Relaxed structures from a DFT study of Co on Hf's site in HfO2 (P21/c)

They can include metastable forms and reference structures, such as a clean host or a free molecule. Learned potentials proposed many of the starting structures, and made any amorphous part.

A periodic cell (CoHf47O96, charge -2, net moment 3 μB), relaxed in HSE06:
144
Lattice="-4.2489 10.3633 -5.2169 4.2489 10.3633 5.2169 11.0918 -5.1816 -5.2374" pbc="T T T"
Co 7.771 5.362 -8.883
O 6.103 6.535 -7.904
O 6.601 3.785 -7.71
O 6.675 9.037 -7.734
O 8.484 0.874 -7.049
O 3.35 6.039 -7.028
O 8.502 6.082 -6.988
O 8.484 11.247 -7.044
Hf 5.125 4.98 -6.788
Hf 5.092 10.135 -6.762
Hf 7.298 2.375 -6.334
Hf 2.191 7.545 -6.307
Hf 7.309 7.526 -6.35
O 9 -1.698 -6.03
O 3.913 3.467 -6.029
O 9.016 3.451 -6.028
O -1.188 8.626 -6.041
O 3.909 8.637 -6.029
O 9.022 8.659 -6.032
O 10.765 -3.854 -5.427
O 10.85 1.262 -5.351
O 5.74 1.257 -5.35
O 0.639 6.418 -5.34
O 5.738 6.435 -5.32
O 10.862 6.445 -5.347
O 0.63 11.612 -5.341
O 5.738 11.625 -5.348
O 10.849 11.611 -5.349
O 6.227 3.929 -5.109
O 1.112 9.105 -5.112
O 6.213 9.118 -5.119
O 8.049 1.715 -4.422
O 2.935 6.905 -4.413
O 8.036 6.917 -4.41
O -2.187 12.107 -4.431
O 2.937 12.081 -4.425
O 8.058 12.086 -4.432
Hf 4.658 2.814 -4.151
Hf 9.764 2.808 -4.153
Hf 9.763 7.982 -4.156
Hf 9.809 -2.433 -4.14
Hf -0.477 8.012 -4.123
Hf 4.661 7.988 -4.146
Hf -0.519 13.139 -4.144
Hf 4.649 13.169 -4.145
Hf 9.803 13.212 -4.15
Hf 6.891 0.206 -3.703
Hf 11.984 0.218 -3.716
Hf 1.754 5.396 -3.692
Hf 6.87 5.403 -3.707
Hf 11.986 5.396 -3.716
Hf 1.754 10.573 -3.696
Hf 6.885 10.587 -3.719
Hf 11.988 10.579 -3.719
Hf 6.873 15.764 -3.7
O 8.599 -0.887 -3.419
O 3.479 4.315 -3.418
O 8.588 4.313 -3.425
O -1.588 9.472 -3.401
O 3.488 9.5 -3.424
O 8.591 9.492 -3.425
O 3.47 14.672 -3.423
O 8.566 14.671 -3.428
O 10.419 11.667 -2.751
O 5.315 1.334 -2.735
O 10.418 1.334 -2.74
O 0.192 6.52 -2.721
O 5.306 6.519 -2.722
O 10.409 6.508 -2.742
O 0.21 11.702 -2.723
O 5.315 11.699 -2.74
O 5.294 16.88 -2.734
O 5.789 -1.342 -2.505
O 0.669 3.843 -2.493
O 5.785 3.848 -2.504
O 10.894 3.845 -2.512
O 0.722 9.03 -2.494
O 5.793 9.027 -2.508
O 10.897 9.016 -2.514
O 0.671 14.217 -2.485
O 5.774 14.21 -2.504
O 2.515 0.865 -1.83
O 7.618 0.864 -1.811
O 7.611 6.045 -1.809
O 2.503 6.056 -1.807
O 12.715 6.053 -1.831
O 2.52 11.245 -1.816
O 7.617 11.231 -1.818
O 2.493 16.41 -1.81
Hf -0.942 10.152 -1.563
Hf 4.22 -0.222 -1.53
Hf -0.894 4.953 -1.515
Hf 4.217 4.96 -1.522
Hf 9.335 4.966 -1.538
Hf 4.228 10.15 -1.538
Hf 9.34 10.147 -1.544
Hf -0.893 15.33 -1.519
Hf 4.207 15.333 -1.528
Hf 6.434 2.374 -1.092
Hf 11.562 2.379 -1.094
Hf 1.322 7.567 -1.09
Hf 6.438 7.554 -1.092
Hf 11.564 7.556 -1.098
Hf 1.323 12.735 -1.089
Hf 6.455 12.749 -1.097
Hf 1.309 17.951 -1.074
Hf 1.323 2.333 -1.043
O 3.044 3.467 -0.818
O 8.156 3.458 -0.819
O 13.24 3.493 -0.813
O 3.052 8.649 -0.809
O 8.157 8.638 -0.819
O 3.046 13.824 -0.802
O 4.869 6.437 -0.114
O 9.979 6.44 -0.129
O 4.885 11.619 -0.131
O 0.24 3.942 0.115
O 5.355 3.922 0.104
O 10.456 3.93 0.102
O 0.238 9.104 0.115
O 5.36 9.106 0.098
O 10.46 9.11 0.1
O 0.248 14.285 0.117
O 5.358 14.279 0.113
O 0.219 19.45 0.063
O 2.069 6.911 0.801
O 7.178 6.899 0.796
O 12.281 6.908 0.793
O 2.082 12.073 0.797
O 7.193 12.084 0.787
O 2.072 17.253 0.793
Hf 3.785 7.998 1.085
Hf 8.9 7.985 1.072
Hf 3.796 13.166 1.089
Hf 5.992 5.39 1.526
Hf 6.013 10.581 1.51
O 2.622 4.337 1.802
O 2.61 9.49 1.809
O 7.735 9.493 1.788
O 2.611 14.662 1.809
O 4.437 6.531 2.496
O 4.454 11.684 2.469
O 4.933 9.038 2.696
Hf 3.373 10.16 3.72

A periodic cell (CoHf47O96, net moment 5 μB), relaxed in HSE06:
144
Lattice="-4.2489 10.3633 -5.2169 4.2489 10.3633 5.2169 11.0918 -5.1816 -5.2374" pbc="T T T"
Co 7.779 5.198 -8.722
O 6.243 6.437 -8.004
O 6.652 3.811 -7.716
O 6.652 8.996 -7.738
O 8.493 11.233 -7.06
O 8.481 0.877 -7.048
O 3.383 6.066 -7.047
O 8.524 6.072 -7.018
Hf 5.104 4.968 -6.773
Hf 5.093 10.131 -6.764
Hf 7.303 2.366 -6.311
Hf 7.319 7.532 -6.344
Hf 2.199 7.556 -6.315
O 9 -1.687 -6.027
O 3.91 3.472 -6.019
O 9.027 3.459 -6.037
O -1.201 8.647 -6.014
O 3.904 8.647 -6.024
O 9.017 8.655 -6.018
O 10.776 -3.795 -5.495
O 10.85 1.251 -5.352
O 5.742 6.444 -5.364
O 5.74 11.624 -5.353
O 5.74 1.254 -5.338
O 10.859 6.437 -5.343
O 0.616 6.453 -5.333
O 0.605 11.627 -5.327
O 10.854 11.624 -5.35
O 6.221 3.926 -5.11
O 1.105 9.114 -5.112
O 6.219 9.109 -5.123
O 8.055 1.712 -4.425
O 2.941 6.891 -4.431
O 8.046 6.896 -4.428
O -2.208 11.946 -4.398
O 2.926 12.084 -4.425
O 8.062 12.074 -4.445
Hf 9.805 -2.438 -4.165
Hf 9.786 13.198 -4.151
Hf 4.655 2.803 -4.141
Hf 9.767 2.803 -4.146
Hf -0.466 7.984 -4.143
Hf 4.663 7.987 -4.148
Hf 9.758 7.987 -4.144
Hf -0.39 13.197 -4.122
Hf 4.653 13.17 -4.146
Hf 6.893 0.197 -3.704
Hf 11.98 0.205 -3.718
Hf 1.76 5.403 -3.704
Hf 6.873 5.396 -3.708
Hf 11.993 5.394 -3.703
Hf 1.764 10.573 -3.697
Hf 6.878 10.585 -3.719
Hf 11.977 10.582 -3.714
Hf 6.874 15.759 -3.707
O 8.6 -0.894 -3.424
O 3.458 4.288 -3.396
O 8.587 4.304 -3.422
O -1.691 9.514 -3.406
O 3.471 9.482 -3.416
O 8.583 9.484 -3.416
O 3.474 14.682 -3.42
O 8.572 14.654 -3.411
O 5.313 1.327 -2.726
O 10.43 1.32 -2.745
O 0.194 6.518 -2.729
O 5.302 6.507 -2.738
O 10.413 6.512 -2.736
O 0.199 11.706 -2.723
O 5.306 11.695 -2.745
O 10.415 11.689 -2.738
O 5.307 16.878 -2.728
O 5.788 -1.339 -2.505
O 0.657 3.849 -2.514
O 5.777 3.842 -2.496
O 10.898 3.841 -2.513
O 0.64 9.032 -2.512
O 5.784 9.024 -2.508
O 10.898 9.028 -2.515
O 0.677 14.219 -2.505
O 5.78 14.211 -2.508
O 2.496 0.878 -1.771
O 7.623 0.864 -1.816
O 2.498 6.051 -1.815
O 7.615 6.051 -1.816
O 12.721 6.056 -1.834
O 2.501 11.229 -1.812
O 7.617 11.242 -1.825
O 2.496 16.437 -1.806
Hf 4.222 -0.215 -1.529
Hf -0.911 4.966 -1.522
Hf 4.203 4.952 -1.524
Hf 9.337 4.967 -1.538
Hf 4.223 10.145 -1.534
Hf -0.895 10.159 -1.503
Hf 9.332 10.151 -1.539
Hf -0.895 15.325 -1.514
Hf 4.215 15.34 -1.536
Hf 1.27 2.382 -1.147
Hf 6.45 2.366 -1.104
Hf 11.568 2.373 -1.099
Hf 1.32 7.554 -1.089
Hf 6.439 7.553 -1.1
Hf 11.558 7.559 -1.099
Hf 1.329 12.735 -1.083
Hf 6.448 12.744 -1.102
Hf 1.311 17.955 -1.07
O 3.025 3.451 -0.755
O 8.154 3.461 -0.816
O 13.271 3.477 -0.816
O 3.035 8.644 -0.806
O 8.149 8.652 -0.807
O 3.04 13.83 -0.818
O 4.876 6.434 -0.123
O 9.983 6.441 -0.123
O 4.882 11.624 -0.142
O 0.267 3.919 0.11
O 5.36 3.928 0.118
O 10.465 3.925 0.097
O 0.247 9.099 0.117
O 5.347 9.108 0.107
O 10.463 9.105 0.1
O 0.24 14.289 0.109
O 5.351 14.301 0.097
O 0.228 19.522 0.135
O 2.08 6.871 0.789
O 7.184 6.913 0.794
O 12.303 6.887 0.779
O 2.076 12.08 0.791
O 7.185 12.079 0.797
O 2.061 17.283 0.815
Hf 3.777 7.993 1.087
Hf 8.905 7.992 1.074
Hf 3.785 13.176 1.06
Hf 6.017 5.425 1.525
Hf 6.009 10.572 1.506
O 2.572 4.214 1.829
O 2.612 9.488 1.813
O 7.725 9.495 1.811
O 2.607 14.677 1.798
O 4.462 11.698 2.439
O 4.43 6.517 2.492
O 4.925 9.038 2.722
Hf 3.371 10.173 3.724

A periodic cell (CoHf47O96, charge +1, net moment 2 μB), relaxed in HSE06:
144
Lattice="-4.2489 10.3633 -5.2169 4.2489 10.3633 5.2169 11.0918 -5.1816 -5.2374" pbc="T T T"
Co 7.782 5.215 -8.632
O 6.295 6.382 -8.064
O 6.773 3.904 -7.725
O 6.632 8.976 -7.743
O 8.494 0.9 -7.055
O 8.467 6.011 -7.104
O 3.404 6.088 -7.053
O 8.496 11.226 -7.052
Hf 5.088 4.974 -6.759
Hf 5.086 10.138 -6.765
Hf 7.332 2.371 -6.286
Hf 2.196 7.566 -6.31
Hf 7.301 7.56 -6.341
O 8.975 -1.654 -6.016
O 3.909 3.482 -6.012
O 9.032 3.483 -6.003
O 9.02 8.625 -6.042
O -1.208 8.661 -5.998
O 3.899 8.661 -6.011
O 10.73 -3.728 -5.552
O 10.845 6.434 -5.357
O 5.74 6.457 -5.385
O 5.753 11.626 -5.352
O 5.749 1.256 -5.332
O 10.852 1.258 -5.349
O 0.612 6.46 -5.332
O 0.601 11.628 -5.319
O 10.863 11.659 -5.349
O 6.217 3.928 -5.118
O 1.104 9.113 -5.106
O 6.232 9.101 -5.13
O 8.067 6.859 -4.48
O 8.068 1.706 -4.429
O 2.946 6.88 -4.432
O 2.93 12.08 -4.426
O 8.079 12.087 -4.444
O -2.307 11.792 -4.329
Hf 9.792 -2.421 -4.191
Hf 9.803 13.225 -4.151
Hf 4.653 2.797 -4.138
Hf 9.779 2.804 -4.131
Hf -0.475 7.978 -4.146
Hf 4.658 7.989 -4.143
Hf 9.758 7.989 -4.148
Hf -0.395 13.185 -4.107
Hf 4.656 13.175 -4.145
Hf 6.887 0.197 -3.702
Hf 11.984 0.205 -3.718
Hf 1.761 5.401 -3.704
Hf 6.877 5.392 -3.706
Hf 11.994 5.399 -3.704
Hf 1.768 10.576 -3.702
Hf 6.883 10.596 -3.722
Hf 11.975 10.594 -3.706
Hf 6.878 15.763 -3.707
O 8.59 -0.892 -3.418
O 3.446 4.266 -3.376
O 8.582 4.292 -3.406
O -1.729 9.486 -3.372
O 3.462 9.475 -3.409
O 8.583 9.484 -3.424
O 8.589 14.647 -3.384
O 3.472 14.679 -3.414
O 5.309 1.327 -2.72
O 10.44 1.318 -2.738
O 0.201 6.516 -2.729
O 5.3 6.499 -2.744
O 10.411 6.525 -2.742
O 0.184 11.695 -2.721
O 5.306 11.697 -2.746
O 10.427 11.757 -2.719
O 5.319 16.878 -2.727
O 5.785 -1.334 -2.501
O 0.649 3.843 -2.517
O 5.776 3.843 -2.492
O 10.905 3.846 -2.507
O 0.618 9.03 -2.511
O 5.782 9.027 -2.509
O 10.893 9.053 -2.513
O 0.674 14.213 -2.508
O 5.785 14.217 -2.507
O 2.49 0.882 -1.773
O 7.627 0.877 -1.82
O 2.496 6.035 -1.806
O 7.626 6.072 -1.836
O 12.713 6.065 -1.839
O 2.492 11.229 -1.813
O 7.622 11.254 -1.836
O 2.504 16.455 -1.821
Hf 4.218 -0.209 -1.526
Hf 4.194 4.937 -1.514
Hf -0.909 4.974 -1.523
Hf 9.338 4.97 -1.535
Hf -0.863 10.134 -1.499
Hf 4.22 10.145 -1.531
Hf 9.326 10.158 -1.533
Hf -0.892 15.331 -1.516
Hf 4.22 15.341 -1.538
Hf 1.252 2.382 -1.16
Hf 6.451 2.368 -1.1
Hf 11.583 2.377 -1.092
Hf 1.328 7.545 -1.084
Hf 6.435 7.554 -1.103
Hf 11.547 7.57 -1.101
Hf 1.328 12.737 -1.085
Hf 6.444 12.743 -1.104
Hf 1.336 17.941 -1.079
O 8.149 3.475 -0.804
O 13.318 3.477 -0.812
O 3.035 8.642 -0.801
O 8.141 8.667 -0.802
O 3.031 13.841 -0.818
O 3.002 3.42 -0.713
O 4.877 6.427 -0.127
O 9.985 6.443 -0.122
O 4.88 11.627 -0.148
O 0.266 3.932 0.108
O 5.342 3.916 0.128
O 10.477 3.927 0.1
O 0.258 9.099 0.118
O 5.342 9.104 0.119
O 10.456 9.105 0.103
O 0.224 14.304 0.108
O 5.348 14.305 0.095
O 0.25 19.66 0.249
O 2.083 6.866 0.794
O 7.189 6.903 0.781
O 12.309 6.881 0.77
O 2.063 12.09 0.788
O 7.19 12.067 0.786
O 2.07 17.268 0.797
Hf 3.774 7.997 1.098
Hf 8.901 7.993 1.075
Hf 3.777 13.182 1.054
Hf 6.017 5.422 1.514
Hf 6.011 10.572 1.506
O 2.562 4.198 1.842
O 2.614 9.499 1.814
O 7.716 9.483 1.824
O 2.597 14.68 1.802
O 4.462 11.695 2.422
O 4.432 6.506 2.489
O 4.914 9.037 2.759
Hf 3.367 10.208 3.725

A periodic cell (CoHf47O96, charge +2, net moment 3 μB), relaxed in HSE06:
144
Lattice="-4.2489 10.3633 -5.2169 4.2489 10.3633 5.2169 11.0918 -5.1816 -5.2374" pbc="T T T"
Co 7.754 5.218 -8.638
O 6.297 6.392 -8.117
O 6.765 3.893 -7.722
O 6.614 8.989 -7.722
O 8.449 6.007 -7.098
O 3.405 6.088 -7.053
O 8.495 11.223 -7.053
O 8.482 0.858 -7.026
Hf 5.085 4.967 -6.759
Hf 5.079 10.158 -6.743
Hf 7.329 2.37 -6.284
Hf 2.195 7.568 -6.313
Hf 7.313 7.568 -6.333
O 9.059 -1.753 -6.039
O 3.909 3.479 -6.015
O 9.037 3.462 -6.014
O 9.025 8.631 -6.038
O -1.216 8.662 -6.003
O 3.904 8.661 -6.023
O 10.644 -3.747 -5.565
O 10.84 6.434 -5.358
O 5.749 6.458 -5.403
O 10.873 11.689 -5.36
O 10.856 1.239 -5.344
O 5.742 1.257 -5.328
O 0.606 6.465 -5.33
O 0.595 11.633 -5.318
O 5.753 11.627 -5.343
O 6.217 3.926 -5.12
O 1.099 9.117 -5.111
O 6.232 9.107 -5.12
O 11.285 14.658 -4.948
O 8.067 6.873 -4.472
O 8.057 1.715 -4.419
O 2.946 6.889 -4.438
O -2.396 11.812 -4.373
O 2.925 12.086 -4.422
O 8.077 12.094 -4.434
Hf 9.738 -2.365 -4.12
Hf 4.65 2.804 -4.137
Hf 9.775 2.799 -4.131
Hf -0.48 7.993 -4.144
Hf 4.659 7.993 -4.147
Hf 9.762 7.994 -4.147
Hf -0.386 13.186 -4.104
Hf 4.656 13.171 -4.141
Hf 9.79 13.221 -4.141
Hf 6.861 0.217 -3.7
Hf 11.988 0.201 -3.713
Hf 1.761 5.413 -3.712
Hf 6.883 5.392 -3.714
Hf 11.973 5.396 -3.724
Hf 1.766 10.576 -3.702
Hf 6.885 10.593 -3.708
Hf 11.978 10.592 -3.704
Hf 6.872 15.761 -3.704
O 8.582 -0.86 -3.424
O 3.447 4.277 -3.386
O 8.592 4.299 -3.415
O -1.738 9.511 -3.385
O 3.466 9.481 -3.415
O 8.593 9.49 -3.42
O 8.585 14.65 -3.39
O 3.482 14.678 -3.414
O 5.303 6.5 -2.754
O 5.297 1.334 -2.716
O 10.438 1.318 -2.732
O 0.191 6.519 -2.725
O 10.417 6.523 -2.74
O 0.172 11.698 -2.724
O 5.306 11.697 -2.736
O 10.43 11.751 -2.722
O 5.317 16.878 -2.725
O 5.782 -1.329 -2.505
O 5.779 3.847 -2.498
O 10.91 3.842 -2.509
O 0.668 3.855 -2.519
O 0.609 9.033 -2.517
O 5.784 9.029 -2.506
O 10.907 9.044 -2.51
O 0.678 14.209 -2.514
O 5.792 14.214 -2.505
O 2.485 0.888 -1.761
O 7.614 0.878 -1.814
O 2.496 6.04 -1.815
O 12.715 6.046 -1.845
O 7.626 6.068 -1.836
O 2.484 11.223 -1.81
O 7.624 11.248 -1.824
O 2.513 16.434 -1.824
Hf 4.221 -0.208 -1.523
Hf -0.895 4.979 -1.529
Hf 4.208 4.96 -1.535
Hf 9.335 4.964 -1.535
Hf -0.883 10.135 -1.508
Hf 4.218 10.145 -1.531
Hf 9.333 10.158 -1.532
Hf -0.888 15.335 -1.52
Hf 4.238 15.33 -1.534
Hf 1.31 2.428 -1.179
Hf 6.448 2.374 -1.097
Hf 11.571 2.37 -1.093
Hf 1.325 7.547 -1.088
Hf 6.449 7.56 -1.107
Hf 11.538 7.555 -1.104
Hf 1.328 12.735 -1.088
Hf 6.443 12.738 -1.097
Hf 1.372 17.896 -1.11
O 13.334 3.438 -0.823
O 8.15 3.472 -0.804
O 3.038 8.631 -0.812
O 8.155 8.664 -0.801
O 3.034 13.835 -0.819
O 3.014 3.427 -0.732
O 4.885 6.433 -0.139
O 9.986 6.44 -0.125
O 4.873 11.625 -0.133
O 0.269 3.892 0.127
O 5.338 3.92 0.122
O 10.481 3.924 0.097
O 0.252 9.095 0.111
O 5.344 9.108 0.119
O 10.476 9.105 0.098
O 0.226 14.319 0.107
O 5.349 14.305 0.095
O 2.087 6.854 0.785
O 7.19 6.908 0.786
O 12.291 6.901 0.787
O 2.058 12.09 0.793
O 7.18 12.074 0.8
O 2.053 17.293 0.806
Hf 3.786 7.97 1.071
Hf 8.904 7.996 1.076
Hf 3.773 13.18 1.051
Hf 6.029 5.409 1.499
Hf 6.007 10.573 1.511
O 2.561 4.189 1.842
O 2.605 9.478 1.786
O 7.712 9.489 1.824
O 2.61 14.692 1.797
O 4.444 6.487 2.473
O 4.448 11.705 2.455
O 4.908 9.011 2.758
Hf 3.324 10.132 3.647

A periodic cell (CoHf47O96, charge +1, net moment 2 μB), relaxed in HSE06:
144
Lattice="-4.2489 10.3633 -5.2169 4.2489 10.3633 5.2169 11.0918 -5.1816 -5.2374" pbc="T T T"
Co 7.851 5.307 -8.66
O 6.3 6.427 -8.085
O 6.785 3.92 -7.754
O 6.614 9.013 -7.715
O 8.498 6.044 -7.102
O 3.409 6.084 -7.053
O 8.487 0.859 -7.026
O 8.48 11.225 -7.043
Hf 5.113 4.976 -6.783
Hf 5.071 10.164 -6.739
Hf 7.332 2.381 -6.309
Hf 2.195 7.559 -6.31
Hf 7.314 7.571 -6.35
O 9.044 -1.749 -6.033
O 3.918 3.487 -6.032
O 9.04 3.468 -6.024
O 9.027 8.636 -6.042
O -1.205 8.656 -6.007
O 3.901 8.658 -6.021
O 10.623 -3.771 -5.537
O 10.849 6.439 -5.352
O 5.751 6.46 -5.4
O 10.87 11.676 -5.358
O 5.746 1.261 -5.341
O 10.852 1.256 -5.348
O 0.605 6.457 -5.327
O 0.595 11.615 -5.323
O 5.743 11.63 -5.338
O 6.225 3.932 -5.133
O 1.105 9.105 -5.108
O 6.229 9.111 -5.121
O 8.071 6.871 -4.482
O 8.053 1.722 -4.428
O 2.943 6.881 -4.432
O -2.408 11.907 -4.364
O 2.929 12.078 -4.423
O 8.079 12.099 -4.431
Hf 4.655 2.808 -4.151
Hf 9.824 13.243 -4.163
Hf 9.751 -2.358 -4.109
Hf 9.772 2.802 -4.137
Hf -0.474 7.983 -4.146
Hf 4.659 7.991 -4.147
Hf 9.764 7.995 -4.149
Hf -0.517 13.123 -4.094
Hf 4.649 13.176 -4.138
Hf 6.862 0.222 -3.704
Hf 11.979 0.212 -3.713
Hf 1.761 5.394 -3.698
Hf 6.881 5.398 -3.718
Hf 11.981 5.398 -3.714
Hf 1.762 10.578 -3.707
Hf 6.892 10.6 -3.714
Hf 11.986 10.591 -3.7
Hf 6.876 15.764 -3.702
O 8.578 -0.857 -3.417
O 3.454 4.273 -3.386
O 8.587 4.3 -3.417
O -1.729 9.516 -3.381
O 3.467 9.481 -3.417
O 8.595 9.49 -3.424
O 3.461 14.666 -3.401
O 8.598 14.663 -3.41
O 5.302 6.499 -2.751
O 5.297 1.337 -2.727
O 10.422 1.328 -2.731
O 0.196 6.509 -2.725
O 10.419 6.524 -2.738
O 0.172 11.675 -2.723
O 5.308 11.701 -2.734
O 10.437 11.761 -2.73
O 5.313 16.875 -2.722
O 5.783 -1.334 -2.505
O 0.669 3.825 -2.492
O 5.782 3.849 -2.498
O 10.901 3.846 -2.507
O 0.616 9.021 -2.516
O 5.785 9.027 -2.513
O 10.905 9.046 -2.506
O 0.648 14.187 -2.503
O 5.783 14.22 -2.503
O 2.511 0.88 -1.834
O 7.606 0.885 -1.813
O 2.496 6.029 -1.803
O 12.721 6.041 -1.833
O 7.629 6.073 -1.846
O 2.487 11.227 -1.812
O 7.623 11.245 -1.827
O 2.493 16.433 -1.815
Hf 4.222 -0.214 -1.533
Hf 4.205 4.939 -1.519
Hf -0.882 4.959 -1.518
Hf 9.331 4.962 -1.536
Hf -0.863 10.138 -1.502
Hf 4.222 10.146 -1.537
Hf 9.334 10.157 -1.533
Hf -0.891 15.342 -1.52
Hf 4.216 15.334 -1.528
Hf 1.328 2.343 -1.102
Hf 6.426 2.378 -1.084
Hf 11.564 2.37 -1.088
Hf 1.326 7.543 -1.088
Hf 6.444 7.554 -1.107
Hf 11.545 7.554 -1.098
Hf 1.33 12.74 -1.085
Hf 6.449 12.746 -1.102
Hf 1.347 17.932 -1.095
O 13.303 3.439 -0.834
O 8.135 3.483 -0.795
O 3.039 8.632 -0.821
O 8.155 8.656 -0.809
O 3.035 13.833 -0.803
O 2.998 3.415 -0.743
O 4.879 6.423 -0.137
O 9.986 6.435 -0.126
O 4.876 11.625 -0.129
O 0.233 3.922 0.133
O 5.296 3.896 0.131
O 10.47 3.925 0.102
O 0.255 9.101 0.114
O 5.348 9.103 0.098
O 10.467 9.107 0.1
O 0.23 14.314 0.116
O 5.35 14.299 0.104
O 0.226 19.722 0.162
O 2.078 6.871 0.787
O 7.184 6.884 0.781
O 12.283 6.914 0.798
O 2.065 12.086 0.802
O 7.195 12.073 0.773
O 2.059 17.288 0.81
Hf 3.79 7.97 1.063
Hf 8.898 7.983 1.072
Hf 3.785 13.172 1.078
Hf 5.997 5.385 1.508
Hf 6.017 10.577 1.498
O 2.574 4.259 1.832
O 2.601 9.467 1.785
O 7.717 9.476 1.805
O 2.614 14.684 1.805
O 4.433 6.493 2.477
O 4.446 11.681 2.474
O 4.92 9.003 2.71
Hf 3.341 10.107 3.649

A periodic cell (CoHf47O96, charge +2, net moment 3 μB), relaxed in HSE06:
144
Lattice="-4.2489 10.3633 -5.2169 4.2489 10.3633 5.2169 11.0918 -5.1816 -5.2374" pbc="T T T"
Co 7.797 5.195 -8.633
O 6.315 6.356 -8.077
O 6.573 8.972 -7.76
O 6.78 3.889 -7.727
O 8.507 0.907 -7.068
O 8.474 6.011 -7.108
O 3.402 6.082 -7.051
O 8.483 11.221 -7.054
Hf 5.089 4.97 -6.762
Hf 5.114 10.196 -6.709
Hf 7.336 2.36 -6.291
Hf 2.189 7.565 -6.322
Hf 7.305 7.56 -6.348
O 3.914 8.668 -6.095
O 3.901 3.491 -6.015
O 9.022 3.477 -5.986
O 9.008 8.631 -6.038
O -1.214 8.661 -5.993
O 8.968 -1.613 -5.944
O 10.749 -3.741 -5.568
O 10.844 6.431 -5.355
O 5.741 6.465 -5.4
O 10.859 1.25 -5.347
O 5.728 1.276 -5.325
O 0.613 6.461 -5.334
O 0.605 11.625 -5.318
O 5.757 11.64 -5.341
O 10.859 11.656 -5.347
O 6.218 3.926 -5.119
O 1.103 9.107 -5.111
O 6.228 9.119 -5.133
O 8.066 6.856 -4.49
O 8.093 1.616 -4.44
O 2.95 6.899 -4.449
O 2.936 12.079 -4.431
O 8.083 12.092 -4.44
O -2.298 11.783 -4.334
Hf 9.865 -2.511 -4.22
Hf 4.666 7.983 -4.154
Hf 4.626 2.831 -4.143
Hf 9.782 2.797 -4.13
Hf -0.474 7.97 -4.146
Hf 9.758 7.983 -4.149
Hf -0.392 13.179 -4.104
Hf 4.652 13.188 -4.136
Hf 9.813 13.221 -4.147
Hf 11.995 0.2 -3.722
Hf 6.752 0.26 -3.709
Hf 1.757 5.413 -3.711
Hf 6.882 5.389 -3.707
Hf 11.995 5.401 -3.703
Hf 1.769 10.573 -3.706
Hf 6.891 10.601 -3.707
Hf 11.977 10.586 -3.706
Hf 6.879 15.76 -3.699
O 8.507 -0.944 -3.415
O 3.441 4.288 -3.381
O 8.573 4.265 -3.398
O -1.73 9.465 -3.36
O 3.475 9.479 -3.439
O 8.585 9.481 -3.42
O 3.468 14.681 -3.408
O 8.597 14.653 -3.391
O 5.302 6.507 -2.757
O 10.417 1.29 -2.742
O 5.276 1.352 -2.717
O 0.198 6.514 -2.729
O 10.413 6.518 -2.74
O 0.183 11.69 -2.719
O 5.31 11.705 -2.745
O 10.43 11.748 -2.712
O 5.32 16.888 -2.726
O 5.793 -1.316 -2.508
O 0.655 3.848 -2.522
O 10.906 3.833 -2.508
O 5.771 3.852 -2.492
O 0.62 9.028 -2.51
O 5.784 9.028 -2.517
O 10.895 9.045 -2.506
O 0.669 14.212 -2.507
O 5.785 14.227 -2.508
O 2.49 0.877 -1.772
O 7.622 0.886 -1.843
O 2.498 6.045 -1.815
O 7.632 6.072 -1.843
O 12.725 6.086 -1.833
O 2.497 11.228 -1.824
O 7.622 11.256 -1.83
O 2.504 16.459 -1.827
Hf 4.203 -0.215 -1.511
Hf 4.195 4.946 -1.512
Hf -0.9 4.978 -1.525
Hf 9.341 4.97 -1.536
Hf -0.861 10.129 -1.494
Hf 4.221 10.146 -1.54
Hf 9.32 10.153 -1.539
Hf -0.892 15.328 -1.514
Hf 4.214 15.342 -1.534
Hf 1.277 2.39 -1.179
Hf 6.454 2.38 -1.089
Hf 11.6 2.388 -1.086
Hf 1.333 7.547 -1.085
Hf 6.435 7.554 -1.11
Hf 11.549 7.58 -1.092
Hf 1.329 12.731 -1.087
Hf 6.435 12.747 -1.104
Hf 1.333 17.934 -1.08
O 8.149 3.483 -0.795
O 13.324 3.477 -0.812
O 3.035 8.646 -0.804
O 8.14 8.662 -0.807
O 3.025 13.847 -0.813
O 3.012 3.422 -0.72
O 4.878 11.624 -0.155
O 4.876 6.429 -0.131
O 10.004 6.452 -0.12
O 0.283 3.915 0.106
O 5.343 3.916 0.131
O 10.48 3.932 0.101
O 0.253 9.094 0.123
O 5.345 9.103 0.112
O 10.44 9.128 0.104
O 0.219 14.299 0.109
O 5.345 14.306 0.094
O 0.257 19.654 0.246
O 2.086 6.862 0.793
O 7.188 6.899 0.775
O 12.323 6.902 0.796
O 2.068 12.078 0.78
O 7.181 12.079 0.789
O 2.077 17.249 0.788
Hf 3.779 7.996 1.092
Hf 8.89 7.989 1.069
Hf 3.778 13.177 1.051
Hf 6.012 5.422 1.515
Hf 6.012 10.569 1.496
O 2.552 4.183 1.847
O 2.61 9.493 1.818
O 7.725 9.49 1.823
O 2.585 14.651 1.828
O 4.469 11.694 2.416
O 4.426 6.503 2.488
O 4.918 9.032 2.75
Hf 3.374 10.194 3.707
